Relaxed structures from a DFT study of CH2CNC adsorbed on Co/Si-terminated CoSi(100)

They can include metastable forms and reference structures, such as a clean host or a free molecule. Learned potentials proposed many of the starting structures, and made any amorphous part.

A slab (C3Co48H2NSi48), relaxed in rev-vdW-DF2 with the first 48 atoms held:
102
Lattice="12.4992 0 0 -3.1248 9.3744 0 0 0 22.5" pbc="T T F"
Co 0 2.219 6
Co 6.25 2.219 6
Co 3.125 5.344 6
Co 9.374 5.344 6
Co 0 8.469 6
Co 6.25 8.469 6
Si 0.983 0 6.055
Si 7.232 0 6.055
Si 4.107 3.125 6.055
Si 10.357 3.125 6.055
Si 0.983 6.25 6.055
Si 7.232 6.25 6.055
Si 4.687 0.58 6.874
Si 10.937 0.58 6.874
Co 2.468 1.562 6.929
Co 8.718 1.562 6.929
Si 1.562 3.704 6.874
Si 7.812 3.704 6.874
Co -0.657 4.687 6.929
Co 5.593 4.687 6.929
Si -1.562 6.829 6.874
Si 4.687 6.829 6.874
Co 2.468 7.812 6.929
Co 8.718 7.812 6.929
Co 4.687 2.468 8.21
Co 10.937 2.468 8.21
Co 1.562 5.593 8.21
Co 7.812 5.593 8.21
Co -1.562 8.718 8.21
Co 4.687 8.718 8.21
Si 0.58 1.562 8.264
Si 6.829 1.562 8.264
Si 3.704 4.687 8.264
Si 9.954 4.687 8.264
Si 0.58 7.812 8.264
Si 6.829 7.812 8.264
Co 5.344 0 9.139
Co 11.594 0 9.139
Si 3.125 0.983 9.084
Si 9.374 0.983 9.084
Co 2.219 3.125 9.139
Co 8.469 3.125 9.139
Si 0 4.107 9.084
Si 6.25 4.107 9.084
Co -0.906 6.25 9.139
Co 5.344 6.25 9.139
Si 3.125 7.232 9.084
Si 9.374 7.232 9.084
Co 0.028 2.228 10.421
Co 6.261 2.214 10.421
Co 3.137 5.336 10.425
Co 9.38 5.343 10.405
Co 0.016 8.466 10.424
Co 6.257 8.478 10.432
Si 7.229 0.004 10.51
Si 4.111 3.115 10.501
Si 10.368 3.124 10.475
Si 0.978 6.241 10.504
Si 7.227 6.257 10.478
Si -2.136 9.373 10.488
Si 4.704 0.562 11.307
Si 10.95 0.56 11.299
Co 2.496 1.526 11.317
Si 1.585 3.681 11.309
Si 7.814 3.694 11.304
Co 5.606 4.654 11.314
Si -1.542 6.829 11.31
Si 4.688 6.812 11.309
Co 2.479 7.774 11.317
Co 8.73 7.794 11.299
Co 8.714 1.568 11.351
Co -0.633 4.664 11.364
Co 4.765 2.481 12.627
Co 10.999 2.451 12.558
Co 1.586 5.573 12.613
Co 7.836 5.62 12.577
Co -1.527 8.742 12.605
Co 4.73 8.724 12.626
Si 9.948 4.709 12.672
Si 3.725 4.663 12.849
Si 6.857 7.785 12.844
Si 0.607 1.546 12.854
Si 6.889 1.541 12.921
Si 0.588 7.769 12.879
Co 2.244 3.045 13.408
Co 5.338 6.179 13.42
Co 2.216 9.307 13.403
Co 8.456 9.318 13.423
Si 3.238 0.918 13.465
Si 9.476 0.927 13.475
Co 8.576 3.069 13.519
Si 6.368 4.069 13.47
Co -0.972 6.194 13.511
Si 3.204 7.17 13.471
Si 9.447 7.2 13.462
Si 0.114 4 13.592
C 9.536 3.607 14.935
C -0.843 4.756 15.075
N 10.454 4.156 15.509
C -0.454 6.011 15.567
H 0.6 6.291 15.56
H -1.081 6.505 16.314

A slab (C3Co48H2NSi48), relaxed in rev-vdW-DF2 with the first 48 atoms held:
102
Lattice="12.4992 0 0 -3.1248 9.3744 0 0 0 22.5" pbc="T T F"
Co 0 2.219 6
Co 6.25 2.219 6
Co 3.125 5.344 6
Co 9.374 5.344 6
Co 0 8.469 6
Co 6.25 8.469 6
Si 0.983 0 6.055
Si 7.232 0 6.055
Si 4.107 3.125 6.055
Si 10.357 3.125 6.055
Si 0.983 6.25 6.055
Si 7.232 6.25 6.055
Si 4.687 0.58 6.874
Si 10.937 0.58 6.874
Co 2.468 1.562 6.929
Co 8.718 1.562 6.929
Si 1.562 3.704 6.874
Si 7.812 3.704 6.874
Co -0.657 4.687 6.929
Co 5.593 4.687 6.929
Si -1.562 6.829 6.874
Si 4.687 6.829 6.874
Co 2.468 7.812 6.929
Co 8.718 7.812 6.929
Co 4.687 2.468 8.21
Co 10.937 2.468 8.21
Co 1.562 5.593 8.21
Co 7.812 5.593 8.21
Co -1.562 8.718 8.21
Co 4.687 8.718 8.21
Si 0.58 1.562 8.264
Si 6.829 1.562 8.264
Si 3.704 4.687 8.264
Si 9.954 4.687 8.264
Si 0.58 7.812 8.264
Si 6.829 7.812 8.264
Co 5.344 0 9.139
Co 11.594 0 9.139
Si 3.125 0.983 9.084
Si 9.374 0.983 9.084
Co 2.219 3.125 9.139
Co 8.469 3.125 9.139
Si 0 4.107 9.084
Si 6.25 4.107 9.084
Co -0.906 6.25 9.139
Co 5.344 6.25 9.139
Si 3.125 7.232 9.084
Si 9.374 7.232 9.084
Co 0.011 2.213 10.427
Co 6.261 2.236 10.433
Co 3.133 5.338 10.419
Co 9.395 5.344 10.421
Co 0.016 8.464 10.429
Co 6.263 8.467 10.401
Si 0.987 0.004 10.488
Si 7.231 0.014 10.475
Si 4.107 3.134 10.512
Si 10.358 3.112 10.497
Si 0.984 6.238 10.5
Si 7.242 6.24 10.472
Si 4.693 0.573 11.309
Si 10.947 0.556 11.337
Co 2.483 1.533 11.312
Co 8.726 1.539 11.319
Si 1.572 3.688 11.307
Si 7.819 3.69 11.311
Co -0.635 4.647 11.313
Si -1.542 6.807 11.307
Si 4.681 6.823 11.299
Co 2.479 7.787 11.303
Co 8.756 7.793 11.314
Co 5.583 4.705 11.364
Co 10.948 2.441 12.61
Co 4.736 2.485 12.628
Co 1.626 5.603 12.629
Co 7.873 5.601 12.577
Co -1.516 8.727 12.602
Co 4.721 8.744 12.558
Si 6.851 7.79 12.655
Si 0.609 7.79 12.843
Si 0.588 1.5 12.872
Si 6.858 1.547 12.868
Si 3.756 4.668 12.928
Si 9.996 4.652 12.857
Co 2.204 3.06 13.403
Co 8.448 3.094 13.421
Co -0.892 6.176 13.405
Si 3.213 7.204 13.45
Co 2.215 9.311 13.421
Si 3.213 0.939 13.47
Si 0.088 4.027 13.464
Si 6.346 4.091 13.504
Co 5.408 6.237 13.538
Si 9.497 7.149 13.487
Co 8.49 9.194 13.52
Si 9.383 0.957 13.601
C 5.921 7.235 14.937
C 7.058 9.359 15.06
C 11.446 0.386 15.532
H 11.707 1.446 15.534
N 6.446 8.169 15.514
H 8.825 9.143 16.28
